Relaxed structures from a DFT study of the reaction Si-O-H* + HfCl4 → Si-O-HfCl3* + HCl (next cycle's ligand exchange; following O-H* + SiCl4 → O-SiCl3* + HCl and then O-SiCl3* + H2O → O-SiCl2(OH)* + HCl and then O-SiCl2(OH)* + H2O → O-SiCl(OH)2* + HCl and then O-SiCl(OH)2* + H2O → O-Si(OH)3* + HCl; the grafted Si is bonded to one O of the surface) on α-cristobalite SiO2(101) with 4.9 single silanols per nm²

They can include metastable forms and reference structures, such as a clean host or a free molecule. Learned potentials proposed many of the starting structures, and made any amorphous part.

A slab (Cl4H18HfO67Si33), relaxed in r2SCAN+rVV10 with the first 40 atoms held:
123
Lattice="12.8567 0 0 -2.0524 12.6918 0 0 0 27.5" pbc="T T F"
H 7.08 2.814 6
H 3.353 5.987 6
H -0.375 9.16 6
H 8.755 12.333 6
H 1.73 0.184 6.474
H 10.859 3.357 6.474
H 7.132 6.53 6.474
H 3.405 9.703 6.474
O 5.86 1.102 7.332
O 2.133 4.275 7.332
O 11.262 7.448 7.332
O 7.535 10.621 7.332
Si 6.589 2.542 7.355
Si 2.862 5.715 7.355
Si -0.866 8.888 7.355
Si 8.264 12.061 7.355
Si 2.254 0.294 7.843
O 9.266 0.518 7.774
Si 11.383 3.467 7.843
O 5.539 3.691 7.774
Si 7.656 6.64 7.843
O 1.812 6.864 7.774
Si 3.929 9.813 7.843
O 10.942 10.037 7.774
O 0 2.816 7.898
O 9.129 5.989 7.898
O 5.402 9.162 7.898
O 1.675 12.335 7.898
Si 5.232 0.017 8.345
O 2.383 1.84 8.29
Si 1.505 3.19 8.345
O 11.512 5.013 8.29
Si 10.634 6.363 8.345
O 7.785 8.186 8.29
Si 6.907 9.536 8.345
O 4.058 11.358 8.29
O 7.806 2.577 8.414
O 4.078 5.75 8.414
O 0.351 8.923 8.414
O 9.48 12.096 8.414
Si 5.381 4.898 8.85
Si 1.646 8.064 8.849
Si 10.776 11.237 8.844
Si 9.103 1.717 8.856
O 10.409 2.669 8.865
O 6.683 5.85 8.862
O 2.952 9.017 8.866
O -0.774 12.19 8.866
O 5.241 0.646 9.834
O 1.546 3.784 9.848
O 10.658 7.003 9.825
O 6.971 10.183 9.82
O 1.42 7.481 10.338
O 10.554 10.636 10.323
O 8.887 1.141 10.352
O 5.205 4.364 10.362
O 5.567 8.443 11.165
Si 4.625 0.365 11.295
O 0.107 2.124 11.298
Si 0.914 3.524 11.31
O 9.356 5.249 11.263
Si 10.059 6.707 11.292
Si 6.349 9.859 11.266
O 1.791 11.64 11.261
O 5.289 11.023 11.641
O 3.631 1.564 11.712
O -0.087 4.737 11.66
O 8.998 7.86 11.68
Si 11.092 10.805 11.834
Si 9.432 1.283 11.874
Si 5.739 4.555 11.88
Si 1.964 7.646 11.851
O 10.902 0.639 12.002
O 3.445 7.012 11.968
O -0.294 10.15 11.977
O 7.208 3.93 12.058
O -1.612 12.36 12.242
O 9.543 2.83 12.316
O 5.824 6.104 12.345
Si 4.956 7.464 12.299
O 2.1 9.206 12.26
Si 1.225 10.558 12.324
O 5.823 0.339 12.38
Si 12.429 1.027 12.368
O 2.079 3.516 12.438
Si 8.755 4.239 12.388
O 11.255 6.767 12.376
O 7.495 9.852 12.397
Si 5.086 12.186 12.737
O 8.417 0.458 12.84
Si 3.451 2.751 12.802
O 4.706 3.755 12.822
Si -0.317 5.882 12.783
Si 8.826 9.019 12.808
O 10.081 10.041 12.827
O 0.979 6.852 12.853
O 5.083 8.361 13.655
O 1.373 11.219 13.79
O -0.264 1.649 13.855
O 8.89 4.927 13.851
H 4.907 10.389 14.058
H 9.771 4.966 14.243
O -0.691 5.21 14.212
O 4.798 11.358 14.164
O 3.31 2.157 14.316
O 8.73 8.408 14.296
H 8.315 7.551 14.419
H 0.178 1.078 14.501
H -0.251 4.392 14.464
H 4.712 8.111 14.51
H 4.16 2.006 14.772
H 2.279 0.963 14.88
O 1.8 0.156 15.189
Si 0.683 11.527 15.215
Cl 6.179 1.36 15.428
H -1.097 10.251 15.756
O -0.14 10.281 15.812
O 2.013 11.782 16.184
Cl 4.078 9.444 16.399
Hf 4.384 11.831 16.358
Cl 6.674 11.915 16.722
H 1.812 11.926 17.122
Cl 3.714 12.302 18.57

A slab (Cl4H18HfO67Si33), relaxed in r2SCAN+rVV10 with the first 40 atoms held:
123
Lattice="12.8567 0 0 -2.0524 12.6918 0 0 0 27.5" pbc="T T F"
H 7.08 2.814 6
H 3.353 5.987 6
H -0.375 9.16 6
H 8.755 12.333 6
H 1.73 0.184 6.474
H 10.859 3.357 6.474
H 7.132 6.53 6.474
H 3.405 9.703 6.474
O 5.86 1.102 7.332
O 2.133 4.275 7.332
O 11.262 7.448 7.332
O 7.535 10.621 7.332
Si 6.589 2.542 7.355
Si 2.862 5.715 7.355
Si -0.866 8.888 7.355
Si 8.264 12.061 7.355
Si 2.254 0.294 7.843
O 9.266 0.518 7.774
Si 11.383 3.467 7.843
O 5.539 3.691 7.774
Si 7.656 6.64 7.843
O 1.812 6.864 7.774
Si 3.929 9.813 7.843
O 10.942 10.037 7.774
O 0 2.816 7.898
O 9.129 5.989 7.898
O 5.402 9.162 7.898
O 1.675 12.335 7.898
Si 5.232 0.017 8.345
O 2.383 1.84 8.29
Si 1.505 3.19 8.345
O 11.512 5.013 8.29
Si 10.634 6.363 8.345
O 7.785 8.186 8.29
Si 6.907 9.536 8.345
O 4.058 11.358 8.29
O 7.806 2.577 8.414
O 4.078 5.75 8.414
O 0.351 8.923 8.414
O 9.48 12.096 8.414
Si 9.102 1.718 8.847
Si 5.382 4.895 8.841
Si 10.776 11.241 8.838
O 10.412 2.666 8.866
O 6.681 5.851 8.863
Si 1.651 8.064 8.859
O 2.95 9.025 8.863
O -0.774 12.193 8.868
O 5.247 0.613 9.847
O 1.546 3.783 9.85
O 10.649 7.011 9.824
O 6.934 10.196 9.819
O 8.879 1.135 10.336
O 5.22 4.288 10.324
O 10.53 10.668 10.318
O 1.493 7.48 10.359
O 5.581 8.477 11.232
Si 4.711 0.387 11.348
Si 0.992 3.527 11.339
O 9.451 5.194 11.262
Si 10.096 6.674 11.303
Si 6.365 9.887 11.294
O 0.26 2.078 11.386
O 1.907 11.657 11.457
O 3.7 1.586 11.731
O -0.063 4.676 11.726
O 8.983 7.757 11.746
O 5.339 11.053 11.746
O 10.975 0.582 11.84
Si 9.505 1.259 11.821
Si 5.849 4.497 11.801
O -0.216 10.127 11.784
Si -1.702 10.741 11.801
O 7.306 3.822 11.931
Si 2.051 7.627 11.879
O 3.538 7.017 12.019
O 5.976 6.059 12.166
Si 12.466 0.935 12.314
O 9.691 2.794 12.277
Si 5.078 7.392 12.328
O 2.139 9.182 12.319
O -1.572 12.283 12.311
O 5.944 0.461 12.393
O 2.193 3.581 12.423
Si 8.828 4.168 12.352
O 11.32 6.752 12.352
O 7.581 9.875 12.354
Si 1.234 10.512 12.379
O 8.546 0.47 12.849
Si 3.553 2.799 12.795
O 4.836 3.761 12.815
Si -0.264 5.874 12.812
Si 8.863 8.987 12.794
O 10.203 9.882 12.759
Si 5.163 12.252 12.812
O 1.059 6.8 12.852
O 8.842 4.792 13.838
O 5.248 8.005 13.821
O 12.46 1.522 13.877
O 1.079 11.014 13.896
H 12.188 2.45 13.953
O -0.678 5.252 14.246
O 3.382 2.237 14.313
H 9.678 4.952 14.288
H 6.075 7.816 14.277
O 8.611 8.405 14.285
O 4.787 11.703 14.302
H 4.134 1.772 14.722
H 5.337 11.022 14.699
H 2.321 1.206 14.836
H -0.05 4.82 14.843
H 9.008 8.897 15.01
O 1.899 0.364 15.196
H 3.224 12.282 15.164
Si 1.001 11.847 15.269
Cl 10.035 11.397 15.408
O 2.384 12.688 15.446
Hf -0.083 0.882 16.104
Cl 0.848 3.138 16.112
O 0.612 10.829 16.443
Cl 10.595 1.665 16.491
H 0.185 11.178 17.233
Cl 0.69 0.25 18.228

A slab (Cl3H17HfO67Si33), relaxed in r2SCAN+rVV10 with the first 40 atoms held:
121
Lattice="12.8567 0 0 -2.0524 12.6918 0 0 0 27.5" pbc="T T F"
H 7.08 2.814 6
H 3.353 5.987 6
H -0.375 9.16 6
H 8.755 12.333 6
H 1.73 0.184 6.474
H 10.859 3.357 6.474
H 7.132 6.53 6.474
H 3.405 9.703 6.474
O 5.86 1.102 7.332
O 2.133 4.275 7.332
O 11.262 7.448 7.332
O 7.535 10.621 7.332
Si 6.589 2.542 7.355
Si 2.862 5.715 7.355
Si -0.866 8.888 7.355
Si 8.264 12.061 7.355
Si 2.254 0.294 7.843
O 9.266 0.518 7.774
Si 11.383 3.467 7.843
O 5.539 3.691 7.774
Si 7.656 6.64 7.843
O 1.812 6.864 7.774
Si 3.929 9.813 7.843
O 10.942 10.037 7.774
O 0 2.816 7.898
O 9.129 5.989 7.898
O 5.402 9.162 7.898
O 1.675 12.335 7.898
Si 5.232 0.017 8.345
O 2.383 1.84 8.29
Si 1.505 3.19 8.345
O 11.512 5.013 8.29
Si 10.634 6.363 8.345
O 7.785 8.186 8.29
Si 6.907 9.536 8.345
O 4.058 11.358 8.29
O 7.806 2.577 8.414
O 4.078 5.75 8.414
O 0.351 8.923 8.414
O 9.48 12.096 8.414
Si 5.382 4.898 8.849
Si 10.774 11.236 8.843
Si 9.105 1.718 8.853
O 10.409 2.67 8.866
O 6.684 5.85 8.862
Si 1.646 8.064 8.851
O 2.953 9.016 8.865
O -0.775 12.187 8.867
O 5.251 0.64 9.839
O 10.67 7.006 9.822
O 6.963 10.182 9.824
O 1.548 3.778 9.851
O 1.425 7.482 10.341
O 10.518 10.63 10.314
O 8.896 1.145 10.35
O 5.211 4.357 10.359
O 9.379 5.229 11.236
O 5.585 8.43 11.173
O 1.801 11.609 11.227
Si 4.63 0.334 11.296
O 0.138 2.094 11.306
Si 0.93 3.502 11.317
Si 10.076 6.689 11.284
Si 6.365 9.845 11.278
O 3.639 1.53 11.731
O -0.081 4.705 11.677
O 9.001 7.827 11.68
O 5.308 10.999 11.693
Si 11.092 10.773 11.814
Si 9.453 1.284 11.866
Si 5.752 4.54 11.874
Si 1.97 7.641 11.855
O -0.297 10.106 11.889
O 10.919 0.632 11.994
O 7.228 3.924 12.045
O 3.454 7.012 11.966
O -1.604 12.322 12.238
O 9.566 2.827 12.319
O 5.828 6.085 12.348
Si 4.968 7.451 12.304
O 2.091 9.197 12.281
Si 1.2 10.545 12.295
O 5.82 0.293 12.394
Si 12.45 0.997 12.371
O 2.102 3.502 12.437
Si 8.775 4.234 12.372
O 11.266 6.747 12.373
O 7.524 9.841 12.396
O 8.433 0.468 12.833
Si 3.469 2.73 12.809
O 4.733 3.725 12.817
Si -0.305 5.863 12.787
Si 8.841 8.985 12.806
O 10.105 9.998 12.826
Si 5.109 12.189 12.756
O 0.993 6.828 12.852
O 5.1 8.34 13.661
O 1.267 11.245 13.736
O 8.919 4.943 13.827
O -0.251 1.596 13.867
H 9.8 4.948 14.225
O -0.688 5.206 14.223
H 5.045 10.448 14.179
O 4.88 11.412 14.235
O 3.332 2.162 14.332
O 8.713 8.363 14.288
H 8.458 7.439 14.37
H 0.245 1.035 14.489
H -0.233 4.404 14.495
H 4.796 8.056 14.53
H 4.183 2.05 14.793
H 2.277 0.966 14.943
O 1.782 0.163 15.218
Si 0.671 11.528 15.227
Cl 6.298 1.408 15.358
H -1.095 10.19 15.648
O -0.149 10.261 15.788
O 2.007 11.76 16.125
Hf 3.897 11.87 16.229
Cl 4.482 9.552 16.482
Cl 4.423 12.446 18.412

A slab (Cl3H17HfO67Si33), relaxed in r2SCAN+rVV10 with the first 40 atoms held:
121
Lattice="12.8567 0 0 -2.0524 12.6918 0 0 0 27.5" pbc="T T F"
H 7.08 2.814 6
H 3.353 5.987 6
H -0.375 9.16 6
H 8.755 12.333 6
H 1.73 0.184 6.474
H 10.859 3.357 6.474
H 7.132 6.53 6.474
H 3.405 9.703 6.474
O 5.86 1.102 7.332
O 2.133 4.275 7.332
O 11.262 7.448 7.332
O 7.535 10.621 7.332
Si 6.589 2.542 7.355
Si 2.862 5.715 7.355
Si -0.866 8.888 7.355
Si 8.264 12.061 7.355
Si 2.254 0.294 7.843
O 9.266 0.518 7.774
Si 11.383 3.467 7.843
O 5.539 3.691 7.774
Si 7.656 6.64 7.843
O 1.812 6.864 7.774
Si 3.929 9.813 7.843
O 10.942 10.037 7.774
O 0 2.816 7.898
O 9.129 5.989 7.898
O 5.402 9.162 7.898
O 1.675 12.335 7.898
Si 5.232 0.017 8.345
O 2.383 1.84 8.29
Si 1.505 3.19 8.345
O 11.512 5.013 8.29
Si 10.634 6.363 8.345
O 7.785 8.186 8.29
Si 6.907 9.536 8.345
O 4.058 11.358 8.29
O 7.806 2.577 8.414
O 4.078 5.75 8.414
O 0.351 8.923 8.414
O 9.48 12.096 8.414
Si 5.383 4.898 8.846
Si 10.772 11.235 8.845
Si 9.106 1.718 8.851
O 10.409 2.672 8.865
O 6.682 5.853 8.862
Si 1.649 8.064 8.853
O 2.952 9.021 8.864
O -0.775 12.186 8.868
O 5.237 0.648 9.835
O 10.677 7.008 9.821
O 6.933 10.196 9.82
O 1.539 3.77 9.856
O 8.907 1.136 10.345
O 5.226 4.336 10.349
O 1.459 7.477 10.346
O 10.506 10.629 10.314
O 9.356 5.242 11.223
O 5.543 8.462 11.183
O 1.78 11.643 11.249
Si 4.611 0.368 11.295
O 0.145 2.094 11.34
Si 0.925 3.509 11.327
Si 10.062 6.697 11.275
Si 6.319 9.877 11.272
O 3.62 1.568 11.722
O -0.088 4.716 11.678
O 8.989 7.84 11.654
O 5.272 11.033 11.704
Si 11.079 10.753 11.818
Si 9.466 1.287 11.858
Si 5.773 4.543 11.858
Si 1.986 7.659 11.868
O -0.306 10.093 11.869
O 10.925 0.628 12.01
O 3.47 7.048 12.036
O 7.239 3.91 12.061
O -1.609 12.3 12.247
O 9.595 2.835 12.289
O 5.876 6.098 12.282
Si 5 7.452 12.334
O 2.093 9.222 12.266
Si 1.181 10.552 12.291
O 5.808 0.362 12.386
Si 12.459 0.983 12.393
O 2.098 3.532 12.45
Si 8.788 4.232 12.364
O 11.241 6.748 12.379
O 7.492 9.879 12.38
O 8.43 0.494 12.822
Si 3.472 2.766 12.806
O 4.734 3.763 12.808
Si -0.312 5.882 12.781
O 0.979 6.852 12.842
Si 8.79 8.996 12.773
O 10.085 9.964 12.816
Si 5.086 12.239 12.754
O 1.221 11.226 13.742
O 8.979 4.927 13.822
O 5.134 8.21 13.769
O -0.229 1.557 13.896
H 9.861 4.855 14.211
O -0.69 5.233 14.224
O 8.441 8.342 14.216
O 3.375 2.199 14.335
H 5.942 8.081 14.279
H 5.013 10.585 14.297
O 4.824 11.54 14.252
H 8.843 7.496 14.435
H 0.288 0.999 14.502
H -0.172 4.486 14.539
H 4.232 2.168 14.792
H 2.341 1.019 15.045
O 1.863 0.202 15.305
Cl 6.473 1.636 15.331
Si 0.767 11.579 15.25
O -0.036 10.299 15.819
O 2.164 11.873 16.036
Hf 4.014 12.176 16.321
H -0.531 10.377 16.635
Cl 5.077 10.094 16.762
Cl 6.139 0.257 18.516

A slab (Cl3H17HfO67Si33), relaxed in r2SCAN+rVV10 with the first 40 atoms held:
121
Lattice="12.8567 0 0 -2.0524 12.6918 0 0 0 27.5" pbc="T T F"
H 7.08 2.814 6
H 3.353 5.987 6
H -0.375 9.16 6
H 8.755 12.333 6
H 1.73 0.184 6.474
H 10.859 3.357 6.474
H 7.132 6.53 6.474
H 3.405 9.703 6.474
O 5.86 1.102 7.332
O 2.133 4.275 7.332
O 11.262 7.448 7.332
O 7.535 10.621 7.332
Si 6.589 2.542 7.355
Si 2.862 5.715 7.355
Si -0.866 8.888 7.355
Si 8.264 12.061 7.355
Si 2.254 0.294 7.843
O 9.266 0.518 7.774
Si 11.383 3.467 7.843
O 5.539 3.691 7.774
Si 7.656 6.64 7.843
O 1.812 6.864 7.774
Si 3.929 9.813 7.843
O 10.942 10.037 7.774
O 0 2.816 7.898
O 9.129 5.989 7.898
O 5.402 9.162 7.898
O 1.675 12.335 7.898
Si 5.232 0.017 8.345
O 2.383 1.84 8.29
Si 1.505 3.19 8.345
O 11.512 5.013 8.29
Si 10.634 6.363 8.345
O 7.785 8.186 8.29
Si 6.907 9.536 8.345
O 4.058 11.358 8.29
O 7.806 2.577 8.414
O 4.078 5.75 8.414
O 0.351 8.923 8.414
O 9.48 12.096 8.414
Si 10.773 11.234 8.841
Si 9.112 1.72 8.853
O 10.41 2.679 8.863
Si 5.379 4.892 8.854
O 6.679 5.85 8.862
Si 1.651 8.062 8.854
O 2.949 9.025 8.863
O -0.777 12.189 8.869
O 5.216 0.621 9.843
O 1.509 3.864 9.806
O 10.68 7.032 9.809
O 6.902 10.194 9.824
O 5.221 4.3 10.349
O 1.483 7.457 10.342
O 10.508 10.625 10.309
O 8.995 1.144 10.361
O 9.275 5.345 11.212
Si 4.637 0.459 11.341
O 0.266 2.161 11.344
Si 0.93 3.642 11.285
Si 10.032 6.773 11.258
O 5.511 8.57 11.316
Si 6.307 9.975 11.308
O 1.802 11.745 11.484
O 8.99 7.951 11.61
O 3.643 1.688 11.677
O -0.151 4.774 11.666
O 5.319 11.186 11.722
O -0.27 10.118 11.836
Si 11.114 10.764 11.797
Si 9.527 1.385 11.876
Si 5.765 4.544 11.86
Si 2.004 7.663 11.865
O 11.009 0.782 12.127
O 7.232 3.91 12.081
O 3.477 7.045 12.08
O 9.642 2.952 12.23
O 5.898 6.117 12.176
O 2.127 9.233 12.215
O -1.566 12.329 12.176
O 2.146 3.764 12.333
O 5.872 0.545 12.381
Si 12.574 1.033 12.354
Si 8.77 4.305 12.352
O 11.202 6.806 12.373
Si 5.01 7.452 12.385
O 7.522 9.997 12.378
Si 1.197 10.537 12.374
Si 3.424 2.872 12.77
Si -0.349 5.945 12.78
O 0.959 6.892 12.834
Si 8.798 9.082 12.757
O 10.126 10.01 12.827
Si 5.124 12.383 12.796
O 8.492 0.625 12.851
O 4.738 3.801 12.865
O 8.971 4.981 13.818
O 0.12 1.568 13.887
H 1.038 1.928 13.929
O 5.169 8.015 13.895
O 1.112 10.939 13.92
O 2.94 2.271 14.193
H 9.862 4.931 14.19
O -0.754 5.319 14.221
H 6.067 8.06 14.247
O 8.422 8.392 14.179
O 4.761 11.858 14.296
H 8.83 7.547 14.392
H 3.501 1.613 14.66
H -0.162 4.766 14.742
H 5.426 11.374 14.794
H 3.09 12.615 15.1
Cl 8.864 12.327 15.21
O 4.239 0.199 15.327
Si 1.031 11.727 15.318
O -0.369 12.529 15.454
Hf 0.032 0.63 16.018
O 1.214 10.617 16.477
Cl 0.13 2.923 16.595
H 0.94 10.837 17.369
Cl 10.831 12.438 18.183

A slab (Cl3H17HfO67Si33), relaxed in r2SCAN+rVV10 with the first 40 atoms held:
121
Lattice="12.8567 0 0 -2.0524 12.6918 0 0 0 27.5" pbc="T T F"
H 7.08 2.814 6
H 3.353 5.987 6
H -0.375 9.16 6
H 8.755 12.333 6
H 1.73 0.184 6.474
H 10.859 3.357 6.474
H 7.132 6.53 6.474
H 3.405 9.703 6.474
O 5.86 1.102 7.332
O 2.133 4.275 7.332
O 11.262 7.448 7.332
O 7.535 10.621 7.332
Si 6.589 2.542 7.355
Si 2.862 5.715 7.355
Si -0.866 8.888 7.355
Si 8.264 12.061 7.355
Si 2.254 0.294 7.843
O 9.266 0.518 7.774
Si 11.383 3.467 7.843
O 5.539 3.691 7.774
Si 7.656 6.64 7.843
O 1.812 6.864 7.774
Si 3.929 9.813 7.843
O 10.942 10.037 7.774
O 0 2.816 7.898
O 9.129 5.989 7.898
O 5.402 9.162 7.898
O 1.675 12.335 7.898
Si 5.232 0.017 8.345
O 2.383 1.84 8.29
Si 1.505 3.19 8.345
O 11.512 5.013 8.29
Si 10.634 6.363 8.345
O 7.785 8.186 8.29
Si 6.907 9.536 8.345
O 4.058 11.358 8.29
O 7.806 2.577 8.414
O 4.078 5.75 8.414
O 0.351 8.923 8.414
O 9.48 12.096 8.414
Si 5.383 4.898 8.845
Si 10.772 11.235 8.845
Si 9.106 1.718 8.85
O 10.409 2.672 8.865
O 6.682 5.854 8.862
Si 1.65 8.065 8.853
O 2.951 9.022 8.864
O -0.775 12.186 8.868
O 5.233 0.643 9.837
O 10.679 7.009 9.82
O 6.93 10.201 9.817
O 1.539 3.772 9.855
O 8.909 1.136 10.345
O 5.226 4.334 10.347
O 1.468 7.476 10.346
O 10.504 10.63 10.314
O 9.35 5.249 11.223
O 5.537 8.473 11.183
Si 4.61 0.377 11.301
O 0.151 2.097 11.343
Si 0.925 3.515 11.327
Si 10.061 6.701 11.274
Si 6.315 9.887 11.269
O 1.773 11.657 11.274
O 8.989 7.848 11.648
O 3.625 1.585 11.72
O -0.089 4.721 11.674
O 5.27 11.044 11.703
Si 11.077 10.754 11.818
Si 9.47 1.293 11.857
Si 5.775 4.55 11.854
Si 1.99 7.662 11.869
O -0.309 10.091 11.867
O 10.928 0.634 12.012
O 7.237 3.911 12.062
O 3.473 7.055 12.052
O -1.608 12.301 12.245
O 9.597 2.842 12.286
O 5.884 6.107 12.266
Si 5.006 7.459 12.336
O 2.094 9.227 12.261
Si 1.175 10.552 12.301
O 5.811 0.376 12.388
Si 12.463 0.985 12.395
O 2.098 3.544 12.45
Si 8.786 4.236 12.363
O 11.238 6.75 12.379
O 7.491 9.889 12.374
O 8.434 0.501 12.822
Si 3.474 2.781 12.805
O 4.731 3.783 12.809
Si -0.313 5.886 12.779
O 0.978 6.857 12.839
Si 8.785 9.002 12.767
O 10.082 9.967 12.819
Si 5.087 12.251 12.754
O 8.976 4.931 13.822
O 5.159 8.206 13.776
O 1.201 11.197 13.764
O -0.224 1.555 13.899
H 9.857 4.857 14.213
O -0.688 5.238 14.223
H 5.996 8.103 14.247
O 8.419 8.342 14.205
O 3.381 2.214 14.335
H 5.023 10.607 14.311
O 4.825 11.559 14.254
H 8.817 7.494 14.426
H 0.304 1.003 14.502
H -0.16 4.503 14.546
H 4.237 2.193 14.792
H 2.359 1.035 15.036
O 1.878 0.222 15.305
Cl 6.505 1.675 15.319
Si 0.78 11.596 15.269
O -0.008 10.334 15.896
O 2.191 11.913 16.022
Hf 4.034 12.23 16.326
H -0.451 10.432 16.74
Cl 5.134 10.174 16.795
Cl 6.112 0.332 18.516

A slab (Cl3H17HfO67Si33), relaxed in r2SCAN+rVV10 with the first 40 atoms held:
121
Lattice="12.8567 0 0 -2.0524 12.6918 0 0 0 27.5" pbc="T T F"
H 7.08 2.814 6
H 3.353 5.987 6
H -0.375 9.16 6
H 8.755 12.333 6
H 1.73 0.184 6.474
H 10.859 3.357 6.474
H 7.132 6.53 6.474
H 3.405 9.703 6.474
O 5.86 1.102 7.332
O 2.133 4.275 7.332
O 11.262 7.448 7.332
O 7.535 10.621 7.332
Si 6.589 2.542 7.355
Si 2.862 5.715 7.355
Si -0.866 8.888 7.355
Si 8.264 12.061 7.355
Si 2.254 0.294 7.843
O 9.266 0.518 7.774
Si 11.383 3.467 7.843
O 5.539 3.691 7.774
Si 7.656 6.64 7.843
O 1.812 6.864 7.774
Si 3.929 9.813 7.843
O 10.942 10.037 7.774
O 0 2.816 7.898
O 9.129 5.989 7.898
O 5.402 9.162 7.898
O 1.675 12.335 7.898
Si 5.232 0.017 8.345
O 2.383 1.84 8.29
Si 1.505 3.19 8.345
O 11.512 5.013 8.29
Si 10.634 6.363 8.345
O 7.785 8.186 8.29
Si 6.907 9.536 8.345
O 4.058 11.358 8.29
O 7.806 2.577 8.414
O 4.078 5.75 8.414
O 0.351 8.923 8.414
O 9.48 12.096 8.414
Si 5.383 4.897 8.845
Si 10.772 11.235 8.845
Si 9.106 1.718 8.85
O 10.409 2.672 8.865
O 6.682 5.854 8.862
Si 1.649 8.064 8.854
O 2.951 9.022 8.864
O -0.775 12.186 8.868
O 5.232 0.644 9.836
O 10.675 7.01 9.82
O 6.93 10.202 9.817
O 1.54 3.772 9.855
O 8.911 1.135 10.345
O 5.229 4.331 10.346
O 1.467 7.475 10.346
O 10.504 10.629 10.314
O 9.352 5.248 11.224
O 5.538 8.474 11.183
Si 4.611 0.378 11.301
O 0.15 2.097 11.341
Si 0.926 3.514 11.326
Si 10.061 6.702 11.276
Si 6.314 9.888 11.269
O 1.776 11.655 11.275
O 3.625 1.584 11.722
O -0.089 4.72 11.674
O 8.989 7.847 11.655
O 5.269 11.045 11.704
Si 11.08 10.755 11.817
Si 9.472 1.292 11.857
Si 5.778 4.548 11.854
Si 1.99 7.66 11.87
O -0.307 10.091 11.866
O 10.931 0.632 12.011
O 3.474 7.053 12.05
O 7.24 3.909 12.062
O -1.604 12.302 12.243
O 9.6 2.841 12.283
O 5.888 6.106 12.261
Si 5.007 7.457 12.334
O 2.095 9.225 12.262
Si 1.177 10.551 12.302
O 5.814 0.38 12.386
Si 12.465 0.985 12.394
Si 8.789 4.235 12.364
O 11.241 6.752 12.379
O 7.491 9.891 12.373
O 2.097 3.542 12.451
O 8.436 0.5 12.823
Si 3.475 2.782 12.806
O 4.732 3.784 12.809
Si -0.312 5.885 12.779
O 0.98 6.855 12.841
Si 8.786 9.006 12.77
O 10.084 9.97 12.818
Si 5.087 12.252 12.753
O 8.98 4.925 13.824
O 5.158 8.2 13.775
O 1.202 11.196 13.764
O -0.222 1.557 13.898
H 9.863 4.858 14.21
O -0.69 5.234 14.22
H 5.996 8.105 14.246
O 8.418 8.357 14.211
O 3.384 2.216 14.336
H 5.018 10.608 14.312
O 4.819 11.56 14.253
H 0.307 1.006 14.501
H -0.171 4.489 14.536
H 8.833 7.523 14.452
H 4.241 2.199 14.794
H 2.363 1.038 15.036
O 1.879 0.226 15.303
Cl 6.504 1.673 15.326
Si 0.777 11.597 15.268
O -0.02 10.339 15.892
O 2.188 11.906 16.024
Hf 4.033 12.223 16.324
H -0.463 10.442 16.735
Cl 5.136 10.166 16.783
Cl 6.112 0.317 18.517
